Relaxed structures from a DFT study of the step O-H* + MoO2Cl2 → O-MoO2Cl* + HCl on hydroxylated MgO(111), with 13.1 bridging OH per nm²

They can include metastable forms, forms that only their symmetry keeps from distorting, and reference structures, such as a clean host or a free molecule. Many lattices were held, and may come from another functional. Learned potentials proposed many of the starting structures, and made any amorphous part.

A slab (1 Cl, 23 H, 36 Mg, 1 Mo and 50 O atoms), relaxed in r2SCAN+rVV10 with the first 36 atoms held:
111
Lattice="10.2758 0 0 -5.1379 8.8991 0 0 0 21" pbc="T T F"
H 0.854 1.482 4.75
H 5.992 1.482 4.75
H 3.423 2.966 4.75
H 8.561 2.966 4.75
H 0.854 4.449 4.75
H 5.992 4.449 4.75
H -1.714 5.932 4.75
H 3.423 5.932 4.75
H 0.854 7.415 4.75
H 5.992 7.415 4.75
H -1.715 8.898 4.75
H 3.424 8.898 4.75
O 0.855 1.48 5.704
O 5.993 1.48 5.704
O 3.424 2.963 5.704
O 8.562 2.963 5.704
O 0.855 4.446 5.704
O 5.993 4.446 5.704
O -1.714 5.929 5.704
O 3.424 5.929 5.704
O 0.855 7.412 5.704
O 5.993 7.412 5.704
O -1.714 8.896 5.704
O 3.424 8.896 5.704
Mg 2.567 1.48 6.766
Mg 7.705 1.48 6.766
Mg -0.002 2.963 6.766
Mg 5.136 2.963 6.766
Mg 2.567 4.446 6.766
Mg 7.705 4.446 6.766
Mg -0.002 5.93 6.766
Mg 5.136 5.93 6.766
Mg -2.57 7.413 6.766
Mg 2.567 7.413 6.766
Mg -0.002 8.896 6.766
Mg 5.136 8.896 6.766
O 4.281 1.479 7.983
O 9.419 1.479 7.986
O 1.71 2.963 7.983
O 6.85 2.962 7.98
O -0.858 4.445 7.983
O 4.28 4.448 7.982
O 1.71 5.93 7.981
O 6.848 5.93 7.982
O -0.857 7.413 7.983
O 4.279 7.414 7.982
O -3.427 8.897 7.98
O 1.712 8.895 7.986
Mg 8.557 0.004 9.201
Mg 0.851 1.483 9.2
Mg 5.996 1.478 9.204
Mg 3.419 2.952 9.185
Mg 8.562 2.959 9.204
Mg 0.85 4.44 9.195
Mg 5.996 4.441 9.18
Mg -1.702 5.928 9.185
Mg 3.419 5.935 9.177
Mg 0.854 7.417 9.2
Mg 5.991 7.42 9.177
Mg -1.706 8.897 9.195
O 2.569 1.478 10.398
O 7.705 1.481 10.409
O -0.002 2.96 10.414
O 5.14 2.97 10.391
O 7.697 4.447 10.392
O 2.565 4.452 10.389
O -0.001 5.927 10.398
O 5.13 5.941 10.407
O -2.574 7.417 10.389
O 2.569 7.4 10.406
O -5.129 8.889 10.406
O 0.002 8.894 10.414
Mg 4.244 4.413 11.542
Mg -3.38 5.944 11.543
Mg 4.274 1.473 11.649
Mg 1.709 2.937 11.65
Mg 6.836 2.986 11.632
Mg -0.849 4.448 11.649
Mg 1.712 5.912 11.588
Mg -0.834 7.402 11.649
Mg 4.272 7.427 11.591
Mg -3.413 8.886 11.589
Mg 6.851 0.013 11.661
Mg 9.403 1.487 11.661
O 0.854 1.416 12.69
O 5.985 1.514 12.685
O 3.429 2.967 12.656
O 8.535 2.987 12.685
O 0.887 4.447 12.674
O 5.919 4.574 12.701
O -1.72 5.927 12.656
O 0.911 7.381 12.69
O -1.731 8.868 12.674
O 3.435 8.877 12.667
O 3.547 5.905 12.794
O 5.953 7.294 12.792
H 3.013 6.213 13.535
H -4.32 7.907 13.536
H 0.885 1.522 13.641
H 5.975 1.579 13.64
H 8.485 3.029 13.64
H 3.549 3.131 13.596
H 0.869 4.466 13.63
H -1.923 5.905 13.596
H 0.802 7.407 13.641
H 3.506 8.755 13.617
H -1.738 8.894 13.63
Mo 5.418 5.439 14.259
O 4.538 4.228 15.071
O 6.909 5.595 15.07
Cl 4.33 7.321 15.365

A slab (1 Cl, 23 H, 36 Mg, 1 Mo and 50 O atoms), relaxed in rev-vdW-DF2 with the first 36 atoms held:
111
Lattice="10.2758 0 0 -5.1379 8.8991 0 0 0 21" pbc="T T F"
H 0.854 1.482 4.75
H 5.992 1.482 4.75
H 3.423 2.966 4.75
H 8.561 2.966 4.75
H 0.854 4.449 4.75
H 5.992 4.449 4.75
H -1.714 5.932 4.75
H 3.423 5.932 4.75
H 0.854 7.415 4.75
H 5.992 7.415 4.75
H -1.715 8.898 4.75
H 3.424 8.898 4.75
O 0.855 1.48 5.704
O 5.993 1.48 5.704
O 3.424 2.963 5.704
O 8.562 2.963 5.704
O 0.855 4.446 5.704
O 5.993 4.446 5.704
O -1.714 5.929 5.704
O 3.424 5.929 5.704
O 0.855 7.412 5.704
O 5.993 7.412 5.704
O -1.714 8.896 5.704
O 3.424 8.896 5.704
Mg 2.567 1.48 6.766
Mg 7.705 1.48 6.766
Mg -0.002 2.963 6.766
Mg 5.136 2.963 6.766
Mg 2.567 4.446 6.766
Mg 7.705 4.446 6.766
Mg -0.002 5.93 6.766
Mg 5.136 5.93 6.766
Mg -2.57 7.413 6.766
Mg 2.567 7.413 6.766
Mg -0.002 8.896 6.766
Mg 5.136 8.896 6.766
O 4.282 1.479 7.997
O 9.418 1.479 8
O 1.71 2.963 7.997
O 6.85 2.962 7.994
O -0.858 4.445 7.997
O 4.28 4.448 7.996
O 1.71 5.93 7.994
O 6.848 5.93 7.996
O -0.857 7.413 7.997
O 4.279 7.414 7.996
O -3.427 8.897 7.994
O 1.712 8.895 8
Mg 8.558 0.004 9.228
Mg 0.851 1.483 9.227
Mg 5.996 1.478 9.231
Mg 3.419 2.952 9.212
Mg 8.562 2.959 9.231
Mg 0.849 4.44 9.222
Mg 5.996 4.441 9.207
Mg -1.703 5.928 9.212
Mg 3.418 5.935 9.203
Mg 0.854 7.417 9.227
Mg 5.991 7.42 9.203
Mg -1.706 8.898 9.222
O 2.569 1.478 10.438
O 7.705 1.481 10.449
O 5.14 2.97 10.43
O 7.698 4.446 10.431
O 2.565 4.451 10.428
O -0.001 5.927 10.438
O 5.13 5.941 10.448
O -2.573 7.417 10.428
O 2.568 7.4 10.446
O -5.129 8.889 10.446
O -0.002 2.96 10.455
O 0.002 8.894 10.455
Mg 4.243 4.414 11.595
Mg -3.38 5.945 11.595
Mg 1.714 5.912 11.64
Mg 4.272 7.426 11.644
Mg -3.413 8.885 11.641
Mg 6.851 0.013 11.715
Mg 4.274 1.473 11.702
Mg 9.403 1.487 11.715
Mg 1.709 2.937 11.703
Mg 6.836 2.986 11.684
Mg -0.849 4.448 11.702
Mg -0.834 7.401 11.703
O 3.429 2.968 12.72
O 0.888 4.447 12.74
O -1.721 5.927 12.721
O -1.731 8.868 12.74
O 3.435 8.876 12.732
O 0.854 1.414 12.757
O 5.986 1.515 12.751
O 8.534 2.987 12.751
O 5.92 4.572 12.767
O 0.912 7.38 12.757
O 3.547 5.906 12.864
O 5.952 7.295 12.862
H 3.004 6.221 13.609
H -4.322 7.92 13.61
H 0.887 1.526 13.717
H 5.976 1.581 13.716
H 8.483 3.028 13.716
H 3.552 3.136 13.67
H 0.869 4.467 13.706
H -1.929 5.905 13.671
H 0.798 7.407 13.717
H 3.508 8.75 13.693
H -1.739 8.894 13.706
Mo 5.419 5.438 14.334
O 4.536 4.212 15.148
O 6.924 5.593 15.147
Cl 4.331 7.323 15.447

A slab (1 Cl, 23 H, 36 Mg, 1 Mo and 50 O atoms), relaxed in PBEsol with the first 36 atoms held:
111
Lattice="10.2758 0 0 -5.1379 8.8991 0 0 0 21" pbc="T T F"
H 0.854 1.482 4.75
H 5.992 1.482 4.75
H 3.423 2.966 4.75
H 8.561 2.966 4.75
H 0.854 4.449 4.75
H 5.992 4.449 4.75
H -1.714 5.932 4.75
H 3.423 5.932 4.75
H 0.854 7.415 4.75
H 5.992 7.415 4.75
H -1.715 8.898 4.75
H 3.424 8.898 4.75
O 0.855 1.48 5.704
O 5.993 1.48 5.704
O 3.424 2.963 5.704
O 8.562 2.963 5.704
O 0.855 4.446 5.704
O 5.993 4.446 5.704
O -1.714 5.929 5.704
O 3.424 5.929 5.704
O 0.855 7.412 5.704
O 5.993 7.412 5.704
O -1.714 8.896 5.704
O 3.424 8.896 5.704
Mg 2.567 1.48 6.766
Mg 7.705 1.48 6.766
Mg -0.002 2.963 6.766
Mg 5.136 2.963 6.766
Mg 2.567 4.446 6.766
Mg 7.705 4.446 6.766
Mg -0.002 5.93 6.766
Mg 5.136 5.93 6.766
Mg -2.57 7.413 6.766
Mg 2.567 7.413 6.766
Mg -0.002 8.896 6.766
Mg 5.136 8.896 6.766
O 4.282 1.479 7.991
O 9.419 1.479 7.994
O 1.71 2.963 7.991
O 6.85 2.961 7.988
O -0.858 4.445 7.991
O 4.28 4.448 7.989
O 1.709 5.93 7.989
O 6.848 5.931 7.989
O -0.857 7.413 7.991
O 4.279 7.415 7.99
O -3.426 8.898 7.989
O 1.712 8.895 7.994
Mg 8.557 0.005 9.217
Mg 0.852 1.484 9.218
Mg 5.996 1.476 9.222
Mg 3.419 2.952 9.202
Mg 8.563 2.959 9.221
Mg 0.848 4.44 9.213
Mg 5.996 4.441 9.194
Mg -1.702 5.928 9.202
Mg 3.417 5.935 9.191
Mg -4.284 7.421 9.191
Mg 0.853 7.417 9.218
Mg -1.705 8.898 9.214
O 2.571 1.481 10.426
O 7.706 1.479 10.435
O -0.002 2.959 10.442
O 5.141 2.97 10.415
O 7.697 4.446 10.415
O 2.564 4.452 10.413
O -0.004 5.927 10.426
O 5.13 5.94 10.43
O -2.574 7.418 10.413
O 2.567 7.399 10.43
O -5.128 8.889 10.43
O 0.002 8.894 10.442
Mg 4.242 4.413 11.57
Mg -3.379 5.946 11.57
Mg 1.712 5.911 11.621
Mg 4.272 7.427 11.615
Mg -3.412 8.886 11.621
Mg 6.852 0.012 11.698
Mg 4.275 1.475 11.687
Mg 9.403 1.485 11.698
Mg 1.711 2.937 11.687
Mg 6.837 2.984 11.659
Mg -0.851 4.449 11.687
Mg -0.835 7.4 11.688
O 0.855 1.412 12.731
O 5.988 1.516 12.723
O 3.432 2.973 12.703
O 8.533 2.985 12.722
O 0.887 4.447 12.712
O 5.917 4.576 12.74
O -1.727 5.927 12.703
O 0.914 7.378 12.732
O -1.731 8.868 12.713
O 3.437 8.873 12.709
O 3.554 5.91 12.84
O 5.945 7.29 12.838
H 3.578 3.181 13.645
H -1.98 5.905 13.645
H 3.024 6.255 13.582
H -4.362 7.92 13.583
H 0.892 1.526 13.69
H 5.979 1.585 13.686
H 8.477 3.027 13.686
H 0.872 4.473 13.677
H 0.795 7.403 13.69
H 3.532 8.71 13.664
H -1.746 8.895 13.678
Mo 5.407 5.46 14.279
O 4.518 4.251 15.099
O 6.9 5.627 15.097
Cl 4.32 7.347 15.376
